Relaxed point defects in PtSn4 (Ccce)

Each is one defect in a periodic cell, named by the atoms that it adds and removes. Nearby atoms may have rearranged, and its site needn't be the most stable one. Unless it was free, the lattice is the bulk crystal's, which may come from another functional.

One interstitial H atom (HPt8Sn32), relaxed in r2SCAN with the lattice free:
41
Lattice="6.4384 -0.0178 6.3973 -6.4385 0.0179 6.3973 0.0316 -11.7898 0.0001" pbc="T T T"
Pt -0.005 -8.854 1.601
Sn -2.118 -10.346 2.665
Sn 2.089 -7.335 2.68
Sn 1.097 -4.441 2.674
Sn -1.097 -1.456 2.665
Sn 1.094 -10.35 3.732
Sn -1.11 -7.354 3.719
Sn -2.106 -4.447 3.719
Sn 2.127 -1.47 3.715
Pt -3.222 -8.851 4.789
Pt 3.214 -8.824 4.816
Pt 0.006 -2.951 4.789
Sn -1.102 -10.346 5.863
Sn 5.317 -10.347 5.865
Sn -5.314 -7.342 5.89
Sn 1.092 -7.345 5.875
Sn -4.308 -4.457 5.875
Sn 2.098 -4.46 5.89
Sn -2.114 -1.456 5.863
Sn 4.344 -1.491 5.865
Sn -4.375 -10.347 6.875
Sn 2.111 -10.328 6.924
Sn 4.331 -7.365 6.933
Sn -2.122 -7.336 6.9
Sn -1.094 -4.466 6.9
Sn 5.33 -4.473 6.933
Sn -5.327 -1.473 6.924
Sn 1.16 -1.454 6.875
Pt 0.001 -8.837 7.997
Pt -3.217 -2.964 7.997
Pt 3.228 -2.966 7.998
Sn -2.241 -10.059 8.98
Sn -0.975 -1.742 8.98
Sn 2.125 -7.378 9.071
Sn 1.134 -4.484 9.077
H -1.624 -0.006 9.503
Sn 1.096 -10.349 10.112
Sn 2.128 -1.47 10.129
Sn -1.061 -7.313 10.156
Sn -2.155 -4.489 10.156
Pt 0.008 -2.996 11.213
